Relaxed structures from a DFT study of a Ge dangling bond (backed by three Ge) near the interface of GeO2 on Ge(001)

They can include metastable forms and reference structures, such as a clean host or a free molecule. Learned potentials proposed many of the starting structures, and made any amorphous part.

A reaction's end (Ge124H7O63, net moment 1 μB), relaxed in r2SCAN:
194
Lattice="11.3532 0 0 0 11.3532 0 0.4811 -0.3806 28.5721" pbc="T T T"
O 4.998 4.82 0.106
H 4.48 9.328 0.102
O 5.759 0.555 0.589
O 8.417 8.335 0.745
O 3.141 2.831 0.839
H 11.212 5.189 0.922
Ge 2.145 7.494 1.239
Ge 9.675 9.525 1.234
Ge 7.175 1.372 1.307
Ge 1.972 1.633 1.46
Ge 4.265 4.036 1.518
Ge 10.173 4.266 1.542
H 10.8 6.993 1.459
Ge 3.948 9.206 1.509
Ge 7.445 7.119 1.661
Ge 11.376 8.164 2.366
Ge 2.937 5.656 2.743
Ge 3.059 11.168 2.726
Ge 8.587 11.211 2.651
Ge 0.176 2.698 2.793
Ge 5.901 2.798 2.832
Ge 5.751 8.333 2.91
Ge 8.78 5.607 3.013
Ge 10.066 1.232 4.12
Ge 4.487 1.267 4.174
Ge 1.542 4.203 4.187
Ge 1.537 9.828 4.154
Ge 7.197 9.863 4.185
Ge 7.276 4.176 4.293
Ge 4.392 6.889 4.303
Ge 10.214 7.066 4.3
Ge 3.017 2.735 5.539
Ge 8.706 2.69 5.602
Ge 2.968 8.402 5.605
Ge 8.679 8.47 5.597
Ge 0.118 11.213 5.594
Ge 5.827 5.53 5.715
Ge 0.207 5.589 5.696
Ge 5.854 11.258 5.665
Ge 1.569 1.325 6.964
Ge 10.101 4.139 7.034
Ge 7.271 7.022 7.02
Ge 4.406 9.823 7.028
Ge 7.287 1.312 7.067
Ge 4.402 4.098 7.076
Ge 1.611 6.996 7.098
Ge 10.074 9.841 7.074
Ge 2.977 -0.093 8.4
Ge 0.181 2.729 8.44
Ge 8.671 5.58 8.419
Ge 8.68 -0.096 8.506
Ge 5.848 2.707 8.476
Ge 3.018 5.558 8.498
Ge 0.147 8.401 8.47
Ge 5.844 8.415 8.453
Ge 7.264 4.177 9.847
Ge 1.591 9.835 9.842
Ge 4.392 1.294 9.857
Ge 10.128 1.324 9.892
Ge 1.579 4.134 9.9
Ge 4.453 6.988 9.894
Ge 10.073 6.972 9.876
Ge 7.242 9.83 9.904
Ge 0.199 -0.125 11.283
Ge 5.774 -0.118 11.291
Ge 3.017 2.715 11.312
Ge 8.705 2.792 11.254
Ge 5.853 5.55 11.305
Ge 11.495 5.561 11.291
Ge 3.02 8.438 11.269
Ge 8.664 8.392 11.307
Ge 7.201 1.396 12.578
Ge 1.588 7.008 12.644
Ge 1.626 1.255 12.728
Ge 4.423 4.153 12.742
Ge 7.237 6.971 12.735
Ge 10.131 9.81 12.687
Ge 10.103 4.16 12.754
Ge 4.384 9.833 12.78
Ge 8.626 -0.035 13.886
Ge 5.853 2.724 14.149
Ge 11.569 2.683 14.091
Ge 2.966 5.603 14.089
Ge 11.584 8.386 14.134
Ge 8.682 5.605 14.17
Ge 5.784 8.367 14.156
Ge 2.993 -0.117 14.283
Ge 7.321 9.86 15.314
Ge 10.063 1.242 15.373
Ge 1.63 4.117 15.496
Ge 7.261 4.168 15.571
Ge 4.273 7.018 15.624
Ge 10.184 6.963 15.576
Ge 4.527 1.264 15.658
Ge 1.558 9.775 15.736
Ge 9.169 8.944 16.58
Ge 10.889 10.766 16.732
Ge 8.947 2.876 16.782
Ge 3.339 3.035 16.919
Ge 11.358 5.259 16.9
Ge 5.641 5.458 16.889
Ge 6.035 11.126 16.901
O 10.108 4.08 17.318
Ge 2.955 8.398 17.286
O 4.493 4.253 17.532
H 6.92 0.618 17.814
H 0.589 5.621 18.245
O 6.386 6.441 18.179
O 8.403 8.833 18.19
O 8.458 2.15 18.33
O 10.795 0.163 18.355
O 2.524 2.465 18.387
Ge 4.711 9.721 18.387
O 2.102 7.428 18.583
O 3.965 11.091 19.234
O 10.684 7.497 19.333
O 6.738 3.903 19.555
O 5.515 8.747 19.646
Ge 9.202 8.397 19.68
O 1.112 9.743 19.67
Ge 8.246 3.02 19.822
Ge 6.362 7.22 19.75
Ge 0.964 8.005 19.799
Ge 11.078 10.792 19.912
Ge 2.611 2.961 20.059
O 9.634 4.009 20.166
O 3.845 4.168 20.294
O 1.123 3.767 20.452
O 7.965 7.458 20.457
O 9.726 9.842 20.529
Ge 5.507 4.407 20.717
Ge 3.978 0.23 20.897
O 5.641 6.135 20.936
O 11.504 0.731 20.967
O 2.865 1.558 21.064
O 8.047 1.916 21.16
O 5.607 0.702 21.323
Ge 10.96 3.901 21.295
O 1.251 7.598 21.474
O 3.512 10.221 21.87
Ge 6.576 1.915 22.111
O 10.885 5.439 22.07
O 5.881 3.526 22.183
O 10.697 2.761 22.583
O 5.705 8.418 22.576
Ge 11.222 1.101 22.651
Ge 0.428 6.734 22.771
O 10.01 0.018 23.227
Ge 4.43 9.499 23.161
O 3.384 2.82 23.607
O 10.453 7.562 23.608
O 1.258 0.97 23.708
O 6.983 1.528 23.745
O 7.716 6.423 23.704
Ge 6.126 7.179 23.772
O 4.681 6.142 23.939
O 1.711 6.246 23.862
H 3.91 3.526 24.002
O 3.225 8.627 24.076
O 5.019 10.829 24.134
Ge 3.192 6.938 24.519
Ge 6.551 0.103 24.65
Ge 2.083 2.228 24.604
Ge 9.247 6.733 24.607
O 7.911 10.354 24.631
Ge 9.518 -0.289 24.883
O 0.982 3.548 24.895
O 10.048 5.256 25.111
O 6.029 8.226 25.185
O 10.506 9.761 25.476
H 9.515 0.942 25.765
O 2.787 1.523 26.041
Ge 11.239 4.322 25.996
O 8.744 7.641 26.033
O 6.383 0.692 26.29
O 3.093 6.724 26.251
Ge 7.101 8.021 26.538
O 1.682 10.196 26.473
O 10.38 3.017 26.808
O 11.804 7.743 26.948
Ge 11.501 9.455 26.854
Ge 2.641 0.149 27.091
O 0.873 5.126 27.209
O 6.395 6.622 27.305
Ge 1.761 6.648 27.414
O 6.919 9.484 27.479
O 4.178 10.755 27.47
Ge 5.918 10.942 27.552
O 8.123 4.366 27.666
Ge 9.328 3.199 28.215
O 10.693 9.97 28.327
O 1.771 0.632 28.531
O 8.536 1.637 28.476
Ge 6.941 5.412 28.454

A reaction's end (Ge124H7O63, net moment 1 μB), relaxed in r2SCAN:
194
Lattice="11.3532 0 0 0 11.3532 0 0.4811 -0.3806 28.5721" pbc="T T T"
O 5.005 4.853 0.128
H 4.346 9.257 0.053
O 5.783 0.557 0.595
O 3.185 2.824 0.816
O 8.576 8.252 0.773
Ge 7.208 1.363 1.312
Ge 2.022 7.424 1.292
Ge 9.769 9.483 1.306
Ge 1.986 1.653 1.433
Ge 4.288 4.031 1.522
Ge 10.244 4.397 1.46
Ge 3.866 9.158 1.484
Ge 7.468 7.121 1.648
Ge 8.611 11.196 2.647
Ge 0.202 2.777 2.728
Ge 0.197 8.403 2.659
Ge 3.064 11.178 2.697
Ge 5.929 2.793 2.83
Ge 2.948 5.631 2.756
Ge 5.745 8.354 2.854
Ge 8.796 5.607 2.979
Ge 10.081 1.277 4.075
Ge 1.534 9.885 4.145
Ge 4.5 1.259 4.155
Ge 1.56 4.2 4.2
Ge 7.197 9.863 4.169
Ge 7.291 4.179 4.293
Ge 4.406 6.911 4.277
Ge 10.227 7.053 4.27
Ge 3.031 2.725 5.534
Ge 8.723 2.699 5.593
Ge 2.97 8.427 5.579
Ge 8.684 8.461 5.57
Ge 0.124 11.264 5.584
Ge 5.833 5.548 5.701
Ge 0.21 5.588 5.689
Ge 5.863 11.259 5.657
Ge 1.579 1.336 6.971
Ge 10.112 4.142 7.034
Ge 7.28 7.03 7.013
Ge 4.41 9.826 7.018
Ge 10.077 9.852 7.042
Ge 7.297 1.316 7.053
Ge 4.412 4.104 7.061
Ge 1.618 7.009 7.076
Ge 2.986 -0.09 8.399
Ge 0.191 2.736 8.442
Ge 8.678 5.585 8.413
Ge 0.154 8.416 8.449
Ge 5.848 8.421 8.444
Ge 8.688 -0.094 8.492
Ge 5.858 2.716 8.463
Ge 3.024 5.567 8.481
Ge 4.402 1.302 9.849
Ge 7.271 4.181 9.842
Ge 1.596 9.839 9.836
Ge 10.135 1.325 9.885
Ge 1.588 4.145 9.894
Ge 4.458 6.992 9.885
Ge 10.081 6.984 9.863
Ge 7.247 9.836 9.895
Ge 8.71 2.793 11.249
Ge 0.204 -0.122 11.279
Ge 5.781 -0.112 11.286
Ge 3.025 2.722 11.305
Ge 5.857 5.554 11.299
Ge 11.501 5.571 11.283
Ge 3.025 8.44 11.264
Ge 8.669 8.399 11.299
Ge 7.208 1.4 12.577
Ge 1.593 7.013 12.643
Ge 1.632 1.261 12.722
Ge 4.429 4.157 12.741
Ge 10.109 4.165 12.747
Ge 7.242 6.976 12.729
Ge 10.135 9.814 12.684
Ge 4.388 9.838 12.774
Ge 8.63 -0.031 13.887
Ge 11.574 2.688 14.087
Ge 2.97 5.605 14.089
Ge 11.588 8.391 14.133
Ge 5.857 2.726 14.15
Ge 8.685 5.609 14.165
Ge 5.787 8.371 14.154
Ge 2.997 -0.113 14.28
Ge 7.322 9.865 15.316
Ge 10.068 1.248 15.374
Ge 1.632 4.12 15.497
Ge 7.266 4.172 15.571
Ge 4.276 7.021 15.625
Ge 10.186 6.967 15.573
Ge 4.528 1.267 15.66
Ge 1.559 9.781 15.736
Ge 9.17 8.948 16.581
Ge 10.89 10.771 16.737
Ge 8.952 2.883 16.785
Ge 3.338 3.036 16.925
Ge 11.36 5.265 16.899
Ge 5.642 5.458 16.89
Ge 6.033 11.127 16.907
O 10.113 4.085 17.328
Ge 2.955 8.403 17.289
O 4.491 4.256 17.536
H 6.919 0.62 17.818
H 0.595 5.636 18.241
O 6.392 6.431 18.185
O 8.402 8.831 18.19
O 8.462 2.15 18.329
O 10.795 0.167 18.36
O 2.523 2.463 18.392
Ge 4.713 9.717 18.395
O 2.099 7.445 18.593
O 10.684 7.509 19.341
O 3.956 11.07 19.256
O 6.734 3.888 19.561
Ge 9.197 8.401 19.683
O 5.511 8.734 19.651
O 1.105 9.759 19.696
Ge 8.243 3.007 19.827
Ge 6.362 7.209 19.756
Ge 0.963 8.02 19.811
Ge 11.066 10.803 19.922
Ge 2.605 2.948 20.068
O 9.626 3.997 20.183
O 3.845 4.151 20.305
O 1.118 3.756 20.463
O 7.964 7.457 20.462
O 9.71 9.851 20.531
Ge 5.506 4.394 20.725
Ge 3.961 0.211 20.919
O 5.642 6.123 20.942
O 11.471 0.75 20.978
O 2.846 1.539 21.067
O 8.039 1.892 21.157
O 5.591 0.684 21.342
Ge 10.957 3.9 21.308
O 1.25 7.607 21.485
O 3.487 10.212 21.905
Ge 6.572 1.897 22.115
O 10.883 5.449 22.063
O 5.885 3.511 22.191
O 10.697 2.774 22.613
O 5.675 8.405 22.59
Ge 11.21 1.109 22.668
Ge 0.423 6.739 22.777
Ge 4.407 9.484 23.193
O 10.019 0.009 23.253
O 3.374 2.835 23.579
O 10.446 7.569 23.612
O 1.246 0.986 23.726
O 6.981 1.507 23.749
O 7.706 6.425 23.719
Ge 6.115 7.178 23.79
O 1.7 6.244 23.869
H 3.986 3.438 24.021
O 4.676 6.139 23.981
O 3.221 8.611 24.136
O 5.012 10.818 24.153
Ge 2.099 2.237 24.603
Ge 9.246 6.732 24.611
Ge 3.175 6.915 24.559
O 7.917 10.339 24.643
Ge 6.552 0.082 24.654
Ge 9.513 -0.281 24.909
O 1.035 3.577 24.948
O 10.06 5.255 25.098
O 6.034 8.244 25.191
O 10.488 9.783 25.549
H 5.357 4.117 25.606
H 9.486 0.964 25.769
H 5.477 3.399 25.766
O 2.841 1.507 26.009
Ge 11.224 4.308 26.006
O 8.749 7.635 26.041
O 6.403 0.673 26.298
O 3.05 6.633 26.285
Ge 7.106 8.02 26.54
O 1.708 10.191 26.468
O 10.348 2.988 26.766
O 0.461 7.73 26.894
Ge 11.535 9.448 26.879
Ge 2.665 0.15 27.077
O 0.767 5.108 27.303
O 6.398 6.61 27.281
Ge 1.71 6.61 27.447
O 6.923 9.46 27.517
O 4.196 10.755 27.482
O 8.11 4.345 27.647
Ge 5.936 10.931 27.567
Ge 9.343 3.209 28.203
Ge 6.957 5.417 28.441
O 10.827 9.924 28.412
O 1.785 0.665 28.498
O 8.582 1.633 28.492

A reaction's end (Ge124H7O63, net moment 1 μB), relaxed in r2SCAN:
194
Lattice="11.3532 0 0 0 11.3532 0 0.4811 -0.3806 28.5721" pbc="T T T"
O 5.093 4.727 0.057
H 4.419 9.314 0.094
O 5.795 0.539 0.596
O 3.35 2.621 0.809
O 8.576 8.209 0.799
H 11.026 5.457 0.996
Ge 2.035 7.555 1.234
Ge 7.207 1.365 1.307
H 1.712 4.686 1.302
Ge 9.748 9.469 1.31
Ge 2.006 1.632 1.443
Ge 4.341 3.958 1.464
Ge 10.151 4.338 1.549
Ge 3.898 9.203 1.507
Ge 7.444 7.093 1.664
Ge 2.632 5.429 2.355
Ge 8.593 11.181 2.645
Ge 0.19 8.414 2.656
Ge 3.049 11.173 2.739
Ge 0.202 2.754 2.768
Ge 5.944 2.784 2.862
Ge 5.72 8.311 2.881
Ge 8.725 5.579 3.045
Ge 10.078 1.244 4.073
Ge 4.497 1.254 4.169
Ge 1.564 4.196 4.221
Ge 7.188 9.838 4.173
Ge 1.52 9.867 4.167
Ge 4.357 6.846 4.259
Ge 10.224 7.032 4.26
Ge 7.27 4.157 4.357
Ge 3.042 2.729 5.548
Ge 8.726 2.664 5.609
Ge 2.946 8.386 5.574
Ge 8.69 8.448 5.57
Ge 0.114 11.251 5.598
Ge 5.804 5.54 5.724
Ge 0.205 5.58 5.699
Ge 5.857 11.237 5.661
Ge 1.576 1.333 6.969
Ge 10.112 4.122 7.04
Ge 7.281 7.023 7.015
Ge 4.402 9.795 7.008
Ge 7.292 1.292 7.065
Ge 4.407 4.095 7.091
Ge 1.604 6.995 7.095
Ge 10.074 9.838 7.053
Ge 2.979 -0.105 8.392
Ge 8.677 5.57 8.414
Ge 5.844 8.408 8.446
Ge 8.682 -0.113 8.504
Ge 0.192 2.724 8.451
Ge 5.857 2.697 8.476
Ge 3.012 5.554 8.499
Ge 0.147 8.406 8.464
Ge 7.271 4.169 9.847
Ge 1.594 9.832 9.84
Ge 4.397 1.282 9.851
Ge 10.132 1.312 9.89
Ge 1.582 4.131 9.909
Ge 4.454 6.981 9.89
Ge 10.076 6.969 9.871
Ge 7.242 9.82 9.904
Ge 0.203 -0.13 11.285
Ge 5.777 -0.125 11.292
Ge 3.024 2.707 11.312
Ge 8.71 2.784 11.254
Ge 5.856 5.543 11.302
Ge 11.497 5.56 11.293
Ge 3.023 8.434 11.267
Ge 8.665 8.384 11.306
Ge 7.205 1.39 12.578
Ge 1.591 7.006 12.645
Ge 1.629 1.251 12.729
Ge 4.429 4.147 12.742
Ge 7.239 6.964 12.736
Ge 10.134 9.804 12.686
Ge 10.105 4.155 12.754
Ge 4.386 9.829 12.78
Ge 8.63 -0.039 13.887
Ge 11.572 2.681 14.093
Ge 2.97 5.599 14.089
Ge 11.586 8.382 14.136
Ge 5.859 2.72 14.152
Ge 8.684 5.598 14.171
Ge 5.786 8.362 14.156
Ge 2.996 -0.121 14.285
Ge 7.323 9.856 15.315
Ge 10.064 1.24 15.376
Ge 1.633 4.116 15.496
Ge 7.266 4.163 15.577
Ge 4.275 7.016 15.627
Ge 10.185 6.959 15.576
Ge 4.528 1.262 15.66
Ge 1.559 9.772 15.738
Ge 9.171 8.941 16.581
Ge 10.89 10.763 16.734
Ge 8.952 2.874 16.793
Ge 3.34 3.035 16.922
Ge 11.362 5.259 16.901
Ge 5.644 5.457 16.891
Ge 6.039 11.126 16.9
O 10.117 4.076 17.326
Ge 2.958 8.399 17.292
O 4.494 4.253 17.535
H 6.925 0.619 17.811
H 0.595 5.628 18.243
O 6.388 6.444 18.177
O 8.406 8.831 18.192
O 8.462 2.152 18.343
O 10.793 0.162 18.355
O 2.519 2.469 18.388
Ge 4.714 9.726 18.389
O 2.106 7.436 18.595
O 3.969 11.095 19.237
O 10.689 7.504 19.339
O 6.736 3.906 19.558
O 5.52 8.752 19.646
Ge 6.364 7.224 19.749
Ge 9.204 8.399 19.684
O 1.112 9.753 19.682
Ge 8.243 3.024 19.833
Ge 0.967 8.015 19.81
Ge 11.075 10.799 19.916
Ge 2.604 2.963 20.061
O 9.629 4.016 20.179
O 3.841 4.169 20.295
O 1.119 3.772 20.456
O 7.966 7.459 20.459
O 9.722 9.847 20.532
Ge 5.503 4.414 20.716
Ge 3.973 0.233 20.901
O 5.634 6.142 20.931
O 11.491 0.745 20.967
O 2.855 1.557 21.062
O 8.039 1.925 21.175
O 5.598 0.714 21.33
Ge 10.959 3.911 21.305
O 1.253 7.61 21.486
O 3.509 10.22 21.871
Ge 6.564 1.928 22.121
O 10.887 5.453 22.073
O 5.876 3.541 22.187
O 10.703 2.772 22.596
O 5.7 8.421 22.582
Ge 11.227 1.111 22.655
Ge 0.432 6.743 22.783
O 10.024 0.02 23.236
Ge 4.423 9.5 23.166
O 3.404 2.814 23.603
O 10.459 7.573 23.624
O 1.267 0.978 23.706
O 7.718 6.431 23.713
O 6.959 1.545 23.759
Ge 6.127 7.184 23.779
O 1.716 6.246 23.866
H 3.918 3.536 23.985
O 4.683 6.147 23.956
O 3.223 8.628 24.086
O 5.004 10.835 24.138
Ge 3.192 6.94 24.536
Ge 2.1 2.231 24.601
Ge 9.254 6.732 24.616
O 7.901 10.372 24.619
Ge 6.534 0.111 24.654
Ge 9.493 -0.245 24.888
O 1.016 3.563 24.901
O 10.06 5.25 25.099
O 6.03 8.238 25.188
O 10.454 9.824 25.549
H 9.464 1.011 25.733
O 2.806 1.516 26.032
Ge 11.254 4.324 25.993
O 8.745 7.636 26.042
O 6.389 0.683 26.303
O 3.085 6.72 26.268
Ge 7.099 8.016 26.539
O 1.69 10.194 26.474
O 10.416 3.005 26.806
O 11.784 7.74 26.816
Ge 11.507 9.459 26.862
Ge 2.654 0.147 27.088
O 0.862 5.137 27.222
O 6.396 6.61 27.297
Ge 1.719 6.68 27.398
O 6.923 9.464 27.503
O 4.188 10.743 27.468
O 8.192 4.399 27.616
Ge 5.927 10.932 27.565
Ge 9.363 3.216 28.208
Ge 6.982 5.396 28.422
O 10.804 9.898 28.41
O 1.779 0.642 28.521
O 8.56 1.661 28.486

A reaction's end (Ge124H7O63, net moment 1 μB), relaxed in r2SCAN:
194
Lattice="11.3532 0 0 0 11.3532 0 0.4811 -0.3806 28.5721" pbc="T T T"
H 4.332 9.25 0.058
O 4.854 5.035 0.18
O 5.806 0.534 0.597
O 3.166 2.839 0.818
O 8.514 8.336 0.823
Ge 7.228 1.334 1.323
Ge 2.022 7.415 1.305
Ge 9.765 9.516 1.333
Ge 1.973 1.662 1.437
Ge 4.25 4.06 1.532
Ge 10.226 4.393 1.465
Ge 3.853 9.159 1.49
Ge 7.445 7.135 1.645
Ge 0.187 2.779 2.738
Ge 0.192 8.405 2.66
Ge 3.056 11.185 2.697
Ge 8.608 11.199 2.694
Ge 5.933 2.811 2.789
Ge 2.918 5.63 2.798
Ge 5.724 8.35 2.864
Ge 8.786 5.623 2.973
Ge 4.502 1.278 4.136
Ge 10.073 1.287 4.099
Ge 1.527 9.892 4.147
Ge 1.531 4.197 4.224
Ge 7.183 9.852 4.184
Ge 7.28 4.188 4.282
Ge 4.39 6.915 4.294
Ge 10.217 7.061 4.273
Ge 3.025 2.727 5.534
Ge 8.709 2.712 5.598
Ge 2.958 8.436 5.589
Ge 8.674 8.46 5.582
Ge 0.119 11.267 5.593
Ge 5.826 5.55 5.703
Ge 0.188 5.595 5.702
Ge 5.851 11.27 5.652
Ge 1.577 1.337 6.975
Ge 10.095 4.149 7.046
Ge 7.272 7.028 7.02
Ge 4.402 9.837 7.019
Ge 10.069 9.855 7.047
Ge 7.287 1.321 7.053
Ge 4.404 4.107 7.063
Ge 1.606 7.014 7.081
Ge 2.979 -0.086 8.406
Ge 0.184 2.74 8.442
Ge 8.666 5.588 8.426
Ge 5.841 8.427 8.443
Ge 8.68 -0.088 8.493
Ge 5.85 2.718 8.466
Ge 3.016 5.571 8.482
Ge 0.145 8.42 8.456
Ge 7.262 4.181 9.85
Ge 1.59 9.841 9.84
Ge 4.396 1.305 9.853
Ge 10.13 1.328 9.886
Ge 1.582 4.148 9.895
Ge 4.452 6.996 9.884
Ge 10.074 6.987 9.869
Ge 7.241 9.84 9.896
Ge 0.198 -0.118 11.281
Ge 5.777 -0.109 11.288
Ge 3.019 2.727 11.307
Ge 8.706 2.795 11.252
Ge 5.85 5.558 11.302
Ge 11.497 5.573 11.285
Ge 3.02 8.443 11.265
Ge 8.663 8.403 11.302
Ge 7.204 1.401 12.579
Ge 1.59 7.013 12.644
Ge 1.628 1.264 12.723
Ge 4.423 4.16 12.742
Ge 10.105 4.167 12.748
Ge 7.239 6.979 12.731
Ge 10.131 9.817 12.686
Ge 4.386 9.84 12.774
Ge 8.627 -0.029 13.889
Ge 5.854 2.729 14.149
Ge 11.571 2.69 14.089
Ge 2.966 5.608 14.092
Ge 11.585 8.392 14.131
Ge 8.683 5.61 14.167
Ge 5.786 8.374 14.153
Ge 2.994 -0.11 14.278
Ge 7.32 9.866 15.318
Ge 10.066 1.248 15.374
Ge 1.63 4.121 15.499
Ge 7.262 4.172 15.571
Ge 4.278 7.023 15.623
Ge 10.186 6.968 15.572
Ge 4.526 1.268 15.658
Ge 1.56 9.781 15.731
Ge 9.17 8.948 16.58
Ge 10.892 10.769 16.732
Ge 8.948 2.881 16.784
Ge 6.032 -0.224 16.907
Ge 3.339 3.037 16.924
Ge 11.357 5.264 16.901
Ge 5.642 5.461 16.891
O 10.105 4.089 17.323
Ge 2.958 8.404 17.281
O 4.492 4.257 17.534
H 6.917 0.624 17.817
H 0.588 5.625 18.246
O 6.388 6.434 18.188
O 8.408 8.828 18.191
O 8.466 2.15 18.332
O 10.806 0.161 18.357
O 2.531 2.462 18.394
Ge 4.711 9.72 18.394
O 2.1 7.429 18.572
O 10.686 7.493 19.345
O 3.961 11.078 19.255
O 6.743 3.895 19.561
O 5.511 8.738 19.65
Ge 9.204 8.396 19.682
O 1.116 9.737 19.683
Ge 8.252 3.013 19.826
Ge 6.363 7.214 19.758
Ge 0.971 7.998 19.798
Ge 11.082 10.788 19.913
Ge 2.617 2.956 20.067
O 9.637 4.005 20.18
O 3.852 4.164 20.302
O 1.127 3.758 20.462
O 7.966 7.46 20.462
O 9.725 9.844 20.528
Ge 5.515 4.398 20.725
Ge 3.978 0.221 20.917
O 5.652 6.126 20.948
O 11.507 0.727 20.97
O 2.873 1.556 21.076
O 8.05 1.902 21.159
O 5.609 0.686 21.34
Ge 10.965 3.89 21.307
O 1.28 7.568 21.464
O 3.503 10.224 21.904
Ge 6.584 1.903 22.117
O 10.897 5.423 22.095
O 5.889 3.513 22.19
O 10.694 2.746 22.591
O 5.686 8.406 22.574
Ge 11.23 1.09 22.656
Ge 0.447 6.728 22.769
O 10.041 -0.01 23.246
Ge 4.429 9.493 23.185
O 3.37 2.86 23.607
O 10.466 7.578 23.577
O 1.274 0.972 23.702
O 7.001 1.513 23.75
O 7.715 6.425 23.694
Ge 6.12 7.17 23.768
O 1.712 6.249 23.883
H 3.895 3.563 24.009
O 4.676 6.135 23.964
O 3.232 8.623 24.116
O 5.04 10.821 24.15
Ge 2.086 2.233 24.604
Ge 9.257 6.756 24.575
Ge 3.192 6.933 24.556
O 7.94 10.342 24.649
Ge 6.577 0.088 24.658
Ge 9.543 -0.287 24.907
O 0.965 3.531 24.919
O 10.059 5.291 25.119
O 6.024 8.235 25.172
O 10.546 9.796 25.542
H 9.52 0.964 25.76
O 2.817 1.497 26.011
Ge 11.223 4.321 26.008
O 8.763 7.721 25.962
O 6.431 0.664 26.306
O 3.082 6.69 26.287
Ge 7.117 8.02 26.504
O 1.743 10.144 26.521
O 10.296 3.043 26.777
O 0.455 7.712 26.944
Ge 11.546 9.437 26.902
Ge 2.666 0.146 27.09
O 6.497 6.541 27.185
O 0.87 5.073 27.254
Ge 1.745 6.607 27.448
O 6.898 9.427 27.516
O 4.206 10.778 27.499
Ge 5.947 10.922 27.567
H 9.536 5.808 27.687
O 7.879 4.09 27.786
H 9.949 6.345 27.987
Ge 9.309 3.158 28.239
O 10.807 9.928 28.416
O 1.775 0.673 28.501
O 8.705 1.517 28.535
Ge 6.909 5.404 28.454
